Relaxed structures from a DFT study of an adlayer of SiH on Rh(211)

They can include metastable forms and reference structures, such as a clean host or a free molecule. Learned potentials proposed many of the starting structures, and made any amorphous part.

A slab (HRh72Si), relaxed in rev-vdW-DF2 with the first 36 atoms held:
74
Lattice="10.4379 0 0 -2.0876 10.227 0 0 0 25" pbc="T T F"
Rh 9.394 0.852 6
Rh 7.307 2.557 6
Rh 5.219 4.261 6
Rh 3.131 5.966 6
Rh 1.044 7.67 6
Rh -1.044 9.375 6
Rh 3.479 0 6.778
Rh 1.392 1.704 6.778
Rh -0.696 3.409 6.778
Rh 7.654 5.114 6.778
Rh 5.567 6.818 6.778
Rh 3.479 8.523 6.778
Rh 5.915 0.852 7.556
Rh 3.827 2.557 7.556
Rh 1.74 4.261 7.556
Rh -0.348 5.966 7.556
Rh 8.002 7.67 7.556
Rh 5.915 9.375 7.556
Rh 0 0 8.334
Rh 8.35 1.704 8.334
Rh 6.263 3.409 8.334
Rh 4.175 5.114 8.334
Rh 2.088 6.818 8.334
Rh 0 8.523 8.334
Rh 2.436 0.852 9.112
Rh 0.348 2.557 9.112
Rh 8.698 4.261 9.112
Rh 6.611 5.966 9.112
Rh 4.523 7.67 9.112
Rh 2.436 9.375 9.112
Rh 6.959 0 9.89
Rh 4.871 1.704 9.89
Rh 2.783 3.409 9.89
Rh 0.696 5.114 9.89
Rh -1.392 6.818 9.89
Rh 6.959 8.523 9.89
Rh 9.376 0.843 10.637
Rh 1.038 7.651 10.637
Rh 7.292 2.544 10.655
Rh 5.207 4.247 10.653
Rh 3.122 5.949 10.655
Rh -1.055 9.361 10.65
Rh 1.371 1.675 11.408
Rh 9.723 3.386 11.394
Rh 7.635 5.089 11.403
Rh 5.547 6.795 11.403
Rh 3.461 8.499 11.394
Rh 1.367 10.201 11.408
Rh 5.913 0.849 12.177
Rh 3.825 2.554 12.177
Rh 1.737 4.259 12.177
Rh -0.349 5.971 12.181
Rh 7.997 7.664 12.178
Rh 5.92 9.375 12.181
Rh 10.421 0.042 13.045
Rh 8.345 1.702 13.03
Rh 6.261 3.408 13.041
Rh 4.175 5.112 13.041
Rh 2.086 6.812 13.03
Rh 0.044 8.514 13.045
Rh 2.436 0.853 13.748
Rh 0.339 2.577 13.705
Rh 8.687 4.231 13.695
Rh 6.604 5.957 13.704
Rh 4.496 7.653 13.695
Rh 2.457 9.37 13.705
Rh 4.848 1.666 14.415
Rh 2.751 3.379 14.415
Rh 0.657 5.077 14.418
Rh 9.015 6.772 14.439
Rh 6.92 8.483 14.439
Rh 4.843 10.182 14.418
Si -1.231 9.146 14.955
H -0.819 9.652 16.313

A slab (HRh72Si), relaxed in rev-vdW-DF2 with the first 36 atoms held:
74
Lattice="10.4379 0 0 -2.0876 10.227 0 0 0 25" pbc="T T F"
Rh 9.394 0.852 6
Rh 7.307 2.557 6
Rh 5.219 4.261 6
Rh 3.131 5.966 6
Rh 1.044 7.67 6
Rh -1.044 9.375 6
Rh 3.479 0 6.778
Rh 1.392 1.704 6.778
Rh -0.696 3.409 6.778
Rh 7.654 5.114 6.778
Rh 5.567 6.818 6.778
Rh 3.479 8.523 6.778
Rh 5.915 0.852 7.556
Rh 3.827 2.557 7.556
Rh 1.74 4.261 7.556
Rh -0.348 5.966 7.556
Rh 8.002 7.67 7.556
Rh 5.915 9.375 7.556
Rh 0 0 8.334
Rh 8.35 1.704 8.334
Rh 6.263 3.409 8.334
Rh 4.175 5.114 8.334
Rh 2.088 6.818 8.334
Rh 0 8.523 8.334
Rh 2.436 0.852 9.112
Rh 0.348 2.557 9.112
Rh 8.698 4.261 9.112
Rh 6.611 5.966 9.112
Rh 4.523 7.67 9.112
Rh 2.436 9.375 9.112
Rh 6.959 0 9.89
Rh 4.871 1.704 9.89
Rh 2.783 3.409 9.89
Rh 0.696 5.114 9.89
Rh -1.392 6.818 9.89
Rh 6.959 8.523 9.89
Rh 7.308 2.532 10.62
Rh 5.209 4.25 10.641
Rh 3.107 5.962 10.62
Rh 9.388 0.834 10.654
Rh 1.027 7.661 10.654
Rh -1.053 9.364 10.655
Rh 1.374 1.681 11.405
Rh 9.723 3.388 11.398
Rh 7.628 5.093 11.414
Rh 5.553 6.788 11.414
Rh 3.462 8.5 11.398
Rh 1.372 10.205 11.405
Rh 5.914 0.857 12.184
Rh 3.823 2.551 12.186
Rh 1.745 4.261 12.184
Rh -0.353 5.969 12.179
Rh 7.983 7.646 12.197
Rh 5.919 9.371 12.179
Rh 8.363 1.7 13.027
Rh 6.315 3.384 12.986
Rh 4.14 5.16 12.986
Rh 2.08 6.829 13.027
Rh -0.007 8.523 13.045
Rh -2.086 10.22 13.045
Rh 2.438 0.855 13.715
Rh 0.343 2.543 13.695
Rh 8.726 4.256 13.702
Rh 4.513 7.697 13.702
Rh 2.423 9.367 13.695
Rh 6.57 5.917 13.901
Rh 0.672 5.077 14.419
Rh 9.029 6.774 14.427
Rh 6.919 8.497 14.427
Rh 4.84 10.197 14.419
Rh 4.883 1.689 14.467
Rh 2.766 3.417 14.467
Si 5.078 4.088 14.864
H 6.162 5.416 15.462

A slab (H4Rh72Si4), relaxed in rev-vdW-DF2 with the first 36 atoms held:
80
Lattice="10.4379 0 0 -2.0876 10.227 0 0 0 25" pbc="T T F"
Rh 9.394 0.852 6
Rh 7.307 2.557 6
Rh 5.219 4.261 6
Rh 3.131 5.966 6
Rh 1.044 7.67 6
Rh -1.044 9.375 6
Rh 3.479 0 6.778
Rh 1.392 1.704 6.778
Rh -0.696 3.409 6.778
Rh 7.654 5.114 6.778
Rh 5.567 6.818 6.778
Rh 3.479 8.523 6.778
Rh 5.915 0.852 7.556
Rh 3.827 2.557 7.556
Rh 1.74 4.261 7.556
Rh -0.348 5.966 7.556
Rh 8.002 7.67 7.556
Rh 5.915 9.375 7.556
Rh 0 0 8.334
Rh 8.35 1.704 8.334
Rh 6.263 3.409 8.334
Rh 4.175 5.114 8.334
Rh 2.088 6.818 8.334
Rh 0 8.523 8.334
Rh 2.436 0.852 9.112
Rh 0.348 2.557 9.112
Rh 8.698 4.261 9.112
Rh 6.611 5.966 9.112
Rh 4.523 7.67 9.112
Rh 2.436 9.375 9.112
Rh 6.959 0 9.89
Rh 4.871 1.704 9.89
Rh 2.783 3.409 9.89
Rh 0.696 5.114 9.89
Rh -1.392 6.818 9.89
Rh 6.959 8.523 9.89
Rh 9.379 0.836 10.63
Rh 7.292 2.539 10.611
Rh 5.206 4.243 10.63
Rh 3.116 5.95 10.63
Rh 1.029 7.652 10.611
Rh -1.056 9.357 10.63
Rh 1.369 1.677 11.437
Rh 9.726 3.383 11.416
Rh 7.632 5.092 11.416
Rh 5.544 6.79 11.437
Rh 3.463 8.496 11.416
Rh 1.369 10.206 11.416
Rh 5.916 0.853 12.183
Rh 3.826 2.559 12.183
Rh 1.742 4.261 12.183
Rh -0.347 5.967 12.183
Rh 8.002 7.672 12.183
Rh 5.917 9.374 12.183
Rh 8.332 1.733 13.007
Rh 6.295 3.397 13.007
Rh 2.07 6.847 13.007
Rh 0.032 8.511 13.007
Rh 0.028 0.034 13.054
Rh 4.203 5.148 13.054
Rh 8.683 4.243 13.715
Rh 2.42 9.356 13.715
Rh 2.461 0.843 13.777
Rh 0.333 2.58 13.777
Rh 6.636 5.956 13.777
Rh 4.508 7.694 13.777
Rh 4.858 1.654 14.446
Rh 0.649 5.091 14.446
Rh 9.033 6.768 14.446
Rh 4.824 10.204 14.446
Rh 2.78 3.405 14.501
Rh 6.955 8.518 14.501
Si 9.125 0.696 14.976
Si 5.12 3.967 14.976
Si 2.862 5.81 14.976
Si -1.143 9.08 14.976
H 9.605 1.241 16.294
H 5.558 4.546 16.294
H 3.342 6.355 16.294
H -0.705 9.659 16.294

A slab (H4Rh72Si4), relaxed in rev-vdW-DF2 with the first 36 atoms held:
80
Lattice="10.4379 0 0 -2.0876 10.227 0 0 0 25" pbc="T T F"
Rh 9.394 0.852 6
Rh 7.307 2.557 6
Rh 5.219 4.261 6
Rh 3.131 5.966 6
Rh 1.044 7.67 6
Rh -1.044 9.375 6
Rh 3.479 0 6.778
Rh 1.392 1.704 6.778
Rh -0.696 3.409 6.778
Rh 7.654 5.114 6.778
Rh 5.567 6.818 6.778
Rh 3.479 8.523 6.778
Rh 5.915 0.852 7.556
Rh 3.827 2.557 7.556
Rh 1.74 4.261 7.556
Rh -0.348 5.966 7.556
Rh 8.002 7.67 7.556
Rh 5.915 9.375 7.556
Rh 0 0 8.334
Rh 8.35 1.704 8.334
Rh 6.263 3.409 8.334
Rh 4.175 5.114 8.334
Rh 2.088 6.818 8.334
Rh 0 8.523 8.334
Rh 2.436 0.852 9.112
Rh 0.348 2.557 9.112
Rh 8.698 4.261 9.112
Rh 6.611 5.966 9.112
Rh 4.523 7.67 9.112
Rh 2.436 9.375 9.112
Rh 6.959 0 9.89
Rh 4.871 1.704 9.89
Rh 2.783 3.409 9.89
Rh 0.696 5.114 9.89
Rh -1.392 6.818 9.89
Rh 6.959 8.523 9.89
Rh 9.382 0.842 10.62
Rh 7.287 2.543 10.583
Rh 5.207 4.253 10.629
Rh 3.118 5.955 10.6
Rh 1.034 7.65 10.627
Rh -1.05 9.354 10.612
Rh 1.366 1.685 11.443
Rh 9.73 3.388 11.429
Rh 7.636 5.101 11.435
Rh 5.558 6.794 11.434
Rh 3.465 8.501 11.421
Rh 1.371 10.205 11.432
Rh 5.917 0.864 12.19
Rh 3.823 2.56 12.181
Rh 1.738 4.25 12.196
Rh -0.348 5.964 12.186
Rh 7.99 7.658 12.218
Rh 5.915 9.369 12.191
Rh 8.323 1.74 12.94
Rh 0.029 0.009 12.984
Rh 6.302 3.407 12.968
Rh 4.154 5.154 12.974
Rh 2.132 6.807 13.004
Rh 0.043 8.546 13.04
Rh 8.711 4.272 13.731
Rh 4.533 7.706 13.738
Rh 2.475 0.888 13.792
Rh 2.454 9.372 13.761
Rh 0.291 2.492 13.943
Rh 6.56 5.921 13.928
Rh 0.677 5.053 14.444
Rh 6.937 0.029 14.473
Rh 4.894 1.715 14.472
Rh 2.779 3.429 14.477
Rh -1.375 6.805 14.52
Rh 6.974 8.569 14.551
Si 9.156 0.773 14.896
Si 5.086 4.104 14.874
Si 0.974 7.343 14.977
Si -1.2 9.164 14.982
H -0.141 1.992 15.518
H 6.153 5.438 15.493
H -0.682 9.787 16.249
H 1.413 7.933 16.29

A slab (H4Rh72Si4), relaxed in rev-vdW-DF2 with the first 36 atoms held:
80
Lattice="10.4379 0 0 -2.0876 10.227 0 0 0 25" pbc="T T F"
Rh 9.394 0.852 6
Rh 7.307 2.557 6
Rh 5.219 4.261 6
Rh 3.131 5.966 6
Rh 1.044 7.67 6
Rh -1.044 9.375 6
Rh 3.479 0 6.778
Rh 1.392 1.704 6.778
Rh -0.696 3.409 6.778
Rh 7.654 5.114 6.778
Rh 5.567 6.818 6.778
Rh 3.479 8.523 6.778
Rh 5.915 0.852 7.556
Rh 3.827 2.557 7.556
Rh 1.74 4.261 7.556
Rh -0.348 5.966 7.556
Rh 8.002 7.67 7.556
Rh 5.915 9.375 7.556
Rh 0 0 8.334
Rh 8.35 1.704 8.334
Rh 6.263 3.409 8.334
Rh 4.175 5.114 8.334
Rh 2.088 6.818 8.334
Rh 0 8.523 8.334
Rh 2.436 0.852 9.112
Rh 0.348 2.557 9.112
Rh 8.698 4.261 9.112
Rh 6.611 5.966 9.112
Rh 4.523 7.67 9.112
Rh 2.436 9.375 9.112
Rh 6.959 0 9.89
Rh 4.871 1.704 9.89
Rh 2.783 3.409 9.89
Rh 0.696 5.114 9.89
Rh -1.392 6.818 9.89
Rh 6.959 8.523 9.89
Rh 9.375 0.838 10.613
Rh 7.295 2.542 10.639
Rh 5.209 4.24 10.613
Rh 3.122 5.944 10.628
Rh 1.027 7.65 10.625
Rh -1.063 9.361 10.628
Rh 1.375 1.679 11.416
Rh 9.72 3.389 11.425
Rh 7.639 5.088 11.424
Rh 5.546 6.796 11.416
Rh 3.457 8.493 11.428
Rh 1.367 10.199 11.428
Rh 5.912 0.849 12.174
Rh 3.837 2.56 12.179
Rh 1.737 4.257 12.184
Rh -0.347 5.967 12.195
Rh 7.999 7.667 12.184
Rh 5.916 9.385 12.179
Rh 10.409 0.035 13
Rh 8.385 1.704 13.027
Rh 6.255 3.443 13.027
Rh 4.216 5.092 13
Rh 2.112 6.839 13.035
Rh 0.016 8.551 13.035
Rh 0.359 2.562 13.729
Rh 6.614 5.978 13.729
Rh 2.404 0.84 13.768
Rh 8.687 4.248 13.766
Rh 4.517 7.637 13.768
Rh 2.458 9.402 13.781
Rh 4.847 1.683 14.444
Rh 2.768 3.35 14.438
Rh 6.904 8.496 14.439
Rh 4.855 10.198 14.444
Rh 0.706 5.092 14.511
Rh 9.023 6.824 14.511
Si 7.133 2.343 14.959
Si 3.058 5.65 14.973
Si 0.85 7.432 14.991
Si -1.338 9.24 14.973
H 7.555 2.848 16.313
H 3.49 6.234 16.292
H 1.353 8.048 16.267
H -0.854 9.782 16.292

A slab (H4Rh72Si4), relaxed in rev-vdW-DF2 with the first 36 atoms held:
80
Lattice="10.4379 0 0 -2.0876 10.227 0 0 0 25" pbc="T T F"
Rh 9.394 0.852 6
Rh 7.307 2.557 6
Rh 5.219 4.261 6
Rh 3.131 5.966 6
Rh 1.044 7.67 6
Rh -1.044 9.375 6
Rh 3.479 0 6.778
Rh 1.392 1.704 6.778
Rh -0.696 3.409 6.778
Rh 7.654 5.114 6.778
Rh 5.567 6.818 6.778
Rh 3.479 8.523 6.778
Rh 5.915 0.852 7.556
Rh 3.827 2.557 7.556
Rh 1.74 4.261 7.556
Rh -0.348 5.966 7.556
Rh 8.002 7.67 7.556
Rh 5.915 9.375 7.556
Rh 0 0 8.334
Rh 8.35 1.704 8.334
Rh 6.263 3.409 8.334
Rh 4.175 5.114 8.334
Rh 2.088 6.818 8.334
Rh 0 8.523 8.334
Rh 2.436 0.852 9.112
Rh 0.348 2.557 9.112
Rh 8.698 4.261 9.112
Rh 6.611 5.966 9.112
Rh 4.523 7.67 9.112
Rh 2.436 9.375 9.112
Rh 6.959 0 9.89
Rh 4.871 1.704 9.89
Rh 2.783 3.409 9.89
Rh 0.696 5.114 9.89
Rh -1.392 6.818 9.89
Rh 6.959 8.523 9.89
Rh 9.385 0.838 10.632
Rh 7.295 2.54 10.629
Rh 5.213 4.237 10.594
Rh 3.121 5.952 10.622
Rh 1.023 7.661 10.614
Rh -1.061 9.359 10.609
Rh 1.369 1.685 11.416
Rh 9.722 3.381 11.439
Rh 7.638 5.092 11.42
Rh 5.543 6.801 11.422
Rh 3.466 8.496 11.444
Rh 1.38 10.203 11.419
Rh 5.923 0.852 12.183
Rh 3.829 2.56 12.187
Rh 1.738 4.263 12.191
Rh -0.344 5.966 12.189
Rh 8.001 7.678 12.185
Rh 5.9 9.359 12.2
Rh 4.211 5.092 12.949
Rh 6.256 3.439 13.005
Rh 2.095 6.856 12.99
Rh -0.022 8.566 12.996
Rh -2.06 10.221 13.012
Rh 8.383 1.74 13.068
Rh 2.421 0.856 13.716
Rh 6.607 5.947 13.717
Rh 0.386 2.565 13.78
Rh 8.705 4.292 13.776
Rh 2.41 9.398 13.782
Rh 4.501 7.609 13.935
Rh 4.83 1.679 14.445
Rh 9.011 6.81 14.446
Rh 2.815 3.394 14.475
Rh 0.727 5.164 14.536
Rh 6.942 8.469 14.456
Rh 4.864 10.217 14.509
Si 3.078 5.733 14.894
Si 9.295 0.552 14.981
Si 7.036 2.398 14.978
Si 0.79 7.561 14.968
H 4.066 7.042 15.507
H 9.736 1.141 16.293
H 7.52 2.938 16.296
H 1.266 8.114 16.284

A slab (H6Rh72Si6), relaxed in rev-vdW-DF2 with the first 36 atoms held:
84
Lattice="10.4379 0 0 -2.0876 10.227 0 0 0 25" pbc="T T F"
Rh 9.394 0.852 6
Rh 7.307 2.557 6
Rh 5.219 4.261 6
Rh 3.131 5.966 6
Rh 1.044 7.67 6
Rh -1.044 9.375 6
Rh 3.479 0 6.778
Rh 1.392 1.704 6.778
Rh -0.696 3.409 6.778
Rh 7.654 5.114 6.778
Rh 5.567 6.818 6.778
Rh 3.479 8.523 6.778
Rh 5.915 0.852 7.556
Rh 3.827 2.557 7.556
Rh 1.74 4.261 7.556
Rh -0.348 5.966 7.556
Rh 8.002 7.67 7.556
Rh 5.915 9.375 7.556
Rh 0 0 8.334
Rh 8.35 1.704 8.334
Rh 6.263 3.409 8.334
Rh 4.175 5.114 8.334
Rh 2.088 6.818 8.334
Rh 0 8.523 8.334
Rh 2.436 0.852 9.112
Rh 0.348 2.557 9.112
Rh 8.698 4.261 9.112
Rh 6.611 5.966 9.112
Rh 4.523 7.67 9.112
Rh 2.436 9.375 9.112
Rh 6.959 0 9.89
Rh 4.871 1.704 9.89
Rh 2.783 3.409 9.89
Rh 0.696 5.114 9.89
Rh -1.392 6.818 9.89
Rh 6.959 8.523 9.89
Rh 9.377 0.832 10.613
Rh 7.289 2.537 10.613
Rh 5.202 4.241 10.613
Rh 3.114 5.946 10.613
Rh 1.026 7.65 10.613
Rh -1.061 9.355 10.613
Rh 1.372 1.682 11.433
Rh 9.722 3.386 11.434
Rh 7.634 5.09 11.434
Rh 5.547 6.795 11.433
Rh 3.459 8.499 11.434
Rh 1.372 10.204 11.434
Rh 5.916 0.854 12.184
Rh 3.829 2.559 12.183
Rh 1.741 4.264 12.183
Rh -0.347 5.967 12.184
Rh 8.004 7.672 12.183
Rh 5.916 9.377 12.183
Rh 0.026 0.035 13.016
Rh 8.375 1.738 13.015
Rh 6.287 3.443 13.016
Rh 4.2 5.148 13.017
Rh 2.112 6.852 13.017
Rh 0.025 8.556 13.016
Rh 2.442 0.863 13.775
Rh 0.354 2.567 13.775
Rh 8.704 4.272 13.778
Rh 6.616 5.977 13.775
Rh 4.529 7.681 13.775
Rh 2.442 9.386 13.777
Rh 4.857 1.69 14.514
Rh 2.768 3.394 14.512
Rh 0.681 5.099 14.514
Rh 9.031 6.803 14.513
Rh 6.944 8.507 14.512
Rh 4.857 10.213 14.514
Si 9.203 0.619 14.982
Si 7.116 2.325 14.982
Si 5.026 4.027 14.983
Si 2.939 5.731 14.982
Si 0.851 7.436 14.983
Si -1.236 9.14 14.982
H 5.537 4.656 16.25
H 9.716 1.244 16.25
H 7.627 2.95 16.251
H 3.452 6.358 16.25
H 1.362 8.063 16.251
H -0.725 9.767 16.25

A slab (H6Rh72Si6), relaxed in rev-vdW-DF2 with the first 36 atoms held:
84
Lattice="10.4379 0 0 -2.0876 10.227 0 0 0 25" pbc="T T F"
Rh 9.394 0.852 6
Rh 7.307 2.557 6
Rh 5.219 4.261 6
Rh 3.131 5.966 6
Rh 1.044 7.67 6
Rh -1.044 9.375 6
Rh 3.479 0 6.778
Rh 1.392 1.704 6.778
Rh -0.696 3.409 6.778
Rh 7.654 5.114 6.778
Rh 5.567 6.818 6.778
Rh 3.479 8.523 6.778
Rh 5.915 0.852 7.556
Rh 3.827 2.557 7.556
Rh 1.74 4.261 7.556
Rh -0.348 5.966 7.556
Rh 8.002 7.67 7.556
Rh 5.915 9.375 7.556
Rh 0 0 8.334
Rh 8.35 1.704 8.334
Rh 6.263 3.409 8.334
Rh 4.175 5.114 8.334
Rh 2.088 6.818 8.334
Rh 0 8.523 8.334
Rh 2.436 0.852 9.112
Rh 0.348 2.557 9.112
Rh 8.698 4.261 9.112
Rh 6.611 5.966 9.112
Rh 4.523 7.67 9.112
Rh 2.436 9.375 9.112
Rh 6.959 0 9.89
Rh 4.871 1.704 9.89
Rh 2.783 3.409 9.89
Rh 0.696 5.114 9.89
Rh -1.392 6.818 9.89
Rh 6.959 8.523 9.89
Rh 9.381 0.836 10.605
Rh 7.282 2.543 10.597
Rh 5.2 4.243 10.612
Rh 3.117 5.947 10.616
Rh 1.03 7.648 10.612
Rh -1.053 9.348 10.597
Rh 1.372 1.685 11.442
Rh 9.727 3.385 11.442
Rh 7.638 5.093 11.435
Rh 5.545 6.794 11.434
Rh 3.46 8.496 11.434
Rh 1.375 10.207 11.435
Rh 5.918 0.854 12.188
Rh 3.827 2.561 12.184
Rh 1.726 4.245 12.202
Rh -0.344 5.966 12.184
Rh 8.003 7.674 12.188
Rh 5.914 9.373 12.187
Rh 0.033 0.013 12.956
Rh 8.357 1.739 12.956
Rh 6.284 3.454 13.014
Rh 4.2 5.149 13.026
Rh 2.117 6.849 13.026
Rh 0.04 8.553 13.014
Rh 2.451 0.851 13.779
Rh 8.694 4.276 13.779
Rh 6.619 5.995 13.774
Rh 4.542 7.694 13.775
Rh 2.462 9.389 13.774
Rh 0.307 2.506 13.927
Rh 6.974 0.024 14.545
Rh 4.866 1.694 14.515
Rh 2.763 3.384 14.522
Rh 0.675 5.088 14.522
Rh 9.037 6.811 14.515
Rh 6.979 8.542 14.545
Si 9.251 0.677 14.894
Si 7.138 2.355 14.974
Si 5.018 4.024 14.985
Si 2.934 5.724 14.983
Si 0.852 7.426 14.985
Si -1.207 9.169 14.974
H -0.194 1.893 15.525
H 7.65 2.998 16.235
H 3.448 6.353 16.25
H -0.68 9.799 16.235
H 5.525 4.659 16.252
H 1.372 8.05 16.252

A slab (H6Rh72Si6), relaxed in rev-vdW-DF2 with the first 36 atoms held:
84
Lattice="10.4379 0 0 -2.0876 10.227 0 0 0 25" pbc="T T F"
Rh 9.394 0.852 6
Rh 7.307 2.557 6
Rh 5.219 4.261 6
Rh 3.131 5.966 6
Rh 1.044 7.67 6
Rh -1.044 9.375 6
Rh 3.479 0 6.778
Rh 1.392 1.704 6.778
Rh -0.696 3.409 6.778
Rh 7.654 5.114 6.778
Rh 5.567 6.818 6.778
Rh 3.479 8.523 6.778
Rh 5.915 0.852 7.556
Rh 3.827 2.557 7.556
Rh 1.74 4.261 7.556
Rh -0.348 5.966 7.556
Rh 8.002 7.67 7.556
Rh 5.915 9.375 7.556
Rh 0 0 8.334
Rh 8.35 1.704 8.334
Rh 6.263 3.409 8.334
Rh 4.175 5.114 8.334
Rh 2.088 6.818 8.334
Rh 0 8.523 8.334
Rh 2.436 0.852 9.112
Rh 0.348 2.557 9.112
Rh 8.698 4.261 9.112
Rh 6.611 5.966 9.112
Rh 4.523 7.67 9.112
Rh 2.436 9.375 9.112
Rh 6.959 0 9.89
Rh 4.871 1.704 9.89
Rh 2.783 3.409 9.89
Rh 0.696 5.114 9.89
Rh -1.392 6.818 9.89
Rh 6.959 8.523 9.89
Rh 9.377 0.835 10.615
Rh 7.294 2.537 10.614
Rh 5.212 4.234 10.597
Rh 3.125 5.943 10.59
Rh 1.023 7.66 10.59
Rh -1.07 9.362 10.597
Rh 1.373 1.684 11.436
Rh 9.721 3.383 11.434
Rh 7.638 5.091 11.436
Rh 5.552 6.801 11.44
Rh 3.462 8.502 11.449
Rh 1.379 10.209 11.441
Rh 5.904 0.835 12.203
Rh 3.832 2.561 12.189
Rh 1.738 4.263 12.192
Rh -0.346 5.965 12.193
Rh 8.005 7.675 12.189
Rh 5.899 9.36 12.204
Rh 2.103 6.836 12.915
Rh 0.022 0.047 13.022
Rh 8.378 1.739 13.032
Rh 6.305 3.44 13.022
Rh 4.22 5.129 12.956
Rh 0.006 8.569 12.956
Rh 2.434 0.887 13.776
Rh 0.366 2.599 13.774
Rh 8.736 4.287 13.775
Rh 6.645 5.971 13.776
Rh 4.499 7.618 13.914
Rh 2.389 9.34 13.916
Rh 4.859 1.694 14.525
Rh 2.806 3.435 14.542
Rh -1.371 6.846 14.543
Rh 6.951 8.508 14.524
Rh 4.85 10.201 14.53
Rh 0.742 5.17 14.586
Si 3.006 5.81 14.89
Si 0.917 7.517 14.89
Si 9.195 0.614 14.987
Si 7.114 2.314 14.987
Si 5.053 4.049 14.975
Si -1.217 9.171 14.977
H 4.023 7.007 15.515
H 1.891 8.754 15.516
H 5.585 4.686 16.231
H -0.7 9.818 16.233
H 9.706 1.248 16.251
H 7.635 2.941 16.251

A slab (H6Rh72Si6), relaxed in rev-vdW-DF2 with the first 36 atoms held:
84
Lattice="10.4379 0 0 -2.0876 10.227 0 0 0 25" pbc="T T F"
Rh 9.394 0.852 6
Rh 7.307 2.557 6
Rh 5.219 4.261 6
Rh 3.131 5.966 6
Rh 1.044 7.67 6
Rh -1.044 9.375 6
Rh 3.479 0 6.778
Rh 1.392 1.704 6.778
Rh -0.696 3.409 6.778
Rh 7.654 5.114 6.778
Rh 5.567 6.818 6.778
Rh 3.479 8.523 6.778
Rh 5.915 0.852 7.556
Rh 3.827 2.557 7.556
Rh 1.74 4.261 7.556
Rh -0.348 5.966 7.556
Rh 8.002 7.67 7.556
Rh 5.915 9.375 7.556
Rh 0 0 8.334
Rh 8.35 1.704 8.334
Rh 6.263 3.409 8.334
Rh 4.175 5.114 8.334
Rh 2.088 6.818 8.334
Rh 0 8.523 8.334
Rh 2.436 0.852 9.112
Rh 0.348 2.557 9.112
Rh 8.698 4.261 9.112
Rh 6.611 5.966 9.112
Rh 4.523 7.67 9.112
Rh 2.436 9.375 9.112
Rh 6.959 0 9.89
Rh 4.871 1.704 9.89
Rh 2.783 3.409 9.89
Rh 0.696 5.114 9.89
Rh -1.392 6.818 9.89
Rh 6.959 8.523 9.89
Rh 9.383 0.828 10.596
Rh 7.295 2.543 10.607
Rh 5.197 4.245 10.596
Rh 3.12 5.941 10.596
Rh 1.033 7.657 10.607
Rh -1.066 9.359 10.596
Rh 1.378 1.688 11.437
Rh 9.721 3.39 11.441
Rh 7.64 5.089 11.441
Rh 5.554 6.802 11.437
Rh 3.458 8.504 11.441
Rh 1.377 10.202 11.441
Rh 5.899 0.833 12.207
Rh 3.834 2.558 12.189
Rh 1.74 4.268 12.189
Rh -0.364 5.947 12.207
Rh 8.009 7.672 12.189
Rh 5.915 9.382 12.189
Rh 0.036 0.044 13.01
Rh 8.381 1.72 12.963
Rh 6.272 3.443 12.963
Rh 4.211 5.158 13.01
Rh 2.119 6.834 12.963
Rh 0.009 8.556 12.963
Rh 2.452 0.874 13.777
Rh 0.367 2.578 13.776
Rh 6.627 5.988 13.776
Rh 4.542 7.691 13.777
Rh 8.671 4.229 13.919
Rh 2.408 9.341 13.922
Rh 2.786 3.412 14.518
Rh 6.961 8.525 14.518
Rh 6.973 0.013 14.553
Rh 4.881 1.721 14.553
Rh 0.711 5.127 14.554
Rh -1.382 6.835 14.553
Si 7.164 2.382 14.893
Si 0.901 7.495 14.893
Si 9.224 0.648 14.975
Si 5.052 4.053 14.975
Si 2.962 5.761 14.975
Si -1.21 9.168 14.975
H 8.154 3.595 15.521
H 1.891 8.709 15.521
H 9.749 1.286 16.232
H 5.576 4.694 16.232
H 3.484 6.402 16.233
H -0.689 9.811 16.232

A slab (H8Rh72Si8), relaxed in rev-vdW-DF2 with the first 36 atoms held:
88
Lattice="10.4379 0 0 -2.0876 10.227 0 0 0 25" pbc="T T F"
Rh 9.394 0.852 6
Rh 7.307 2.557 6
Rh 5.219 4.261 6
Rh 3.131 5.966 6
Rh 1.044 7.67 6
Rh -1.044 9.375 6
Rh 3.479 0 6.778
Rh 1.392 1.704 6.778
Rh -0.696 3.409 6.778
Rh 7.654 5.114 6.778
Rh 5.567 6.818 6.778
Rh 3.479 8.523 6.778
Rh 5.915 0.852 7.556
Rh 3.827 2.557 7.556
Rh 1.74 4.261 7.556
Rh -0.348 5.966 7.556
Rh 8.002 7.67 7.556
Rh 5.915 9.375 7.556
Rh 0 0 8.334
Rh 8.35 1.704 8.334
Rh 6.263 3.409 8.334
Rh 4.175 5.114 8.334
Rh 2.088 6.818 8.334
Rh 0 8.523 8.334
Rh 2.436 0.852 9.112
Rh 0.348 2.557 9.112
Rh 8.698 4.261 9.112
Rh 6.611 5.966 9.112
Rh 4.523 7.67 9.112
Rh 2.436 9.375 9.112
Rh 6.959 0 9.89
Rh 4.871 1.704 9.89
Rh 2.783 3.409 9.89
Rh 0.696 5.114 9.89
Rh -1.392 6.818 9.89
Rh 6.959 8.523 9.89
Rh 9.383 0.843 10.609
Rh 7.299 2.544 10.609
Rh 5.203 4.244 10.613
Rh 3.119 5.952 10.621
Rh 1.033 7.656 10.621
Rh -1.058 9.356 10.613
Rh 1.373 1.689 11.445
Rh 7.643 5.092 11.445
Rh 5.563 6.8 11.432
Rh 3.471 8.512 11.428
Rh 1.375 10.219 11.432
Rh 9.731 3.396 11.46
Rh 5.912 0.86 12.179
Rh 3.814 2.561 12.19
Rh 1.722 4.257 12.2
Rh -0.348 5.948 12.2
Rh 8.009 7.658 12.19
Rh 5.923 9.373 12.179
Rh 8.35 1.704 12.979
Rh 6.254 3.437 12.992
Rh 4.199 5.158 13.008
Rh 2.105 6.84 13.025
Rh 0.039 8.555 13.007
Rh -2.058 10.224 12.992
Rh 2.462 0.852 13.779
Rh 6.606 5.992 13.779
Rh 4.535 7.691 13.781
Rh 2.453 9.391 13.781
Rh 0.289 2.456 13.877
Rh 8.612 4.183 13.877
Rh 6.96 0.002 14.489
Rh 4.894 1.69 14.514
Rh 6.94 8.543 14.514
Rh 2.828 3.41 14.571
Rh -1.4 6.862 14.57
Rh 0.692 5.11 14.709
Si 9.245 0.672 15.012
Si 7.161 2.375 15.012
Si 5.065 4.048 14.993
Si 2.999 5.791 14.978
Si 0.898 7.505 14.979
Si -1.221 9.182 14.992
Si 1.025 3.128 15.949
Si 9.12 5.041 15.948
H 5.603 4.674 16.253
H 3.513 6.387 16.258
H 1.38 8.129 16.258
H -0.716 9.833 16.253
H 9.485 1.004 16.463
H 7.438 2.676 16.463
H 0.701 2.703 17.354
H 8.765 4.639 17.352
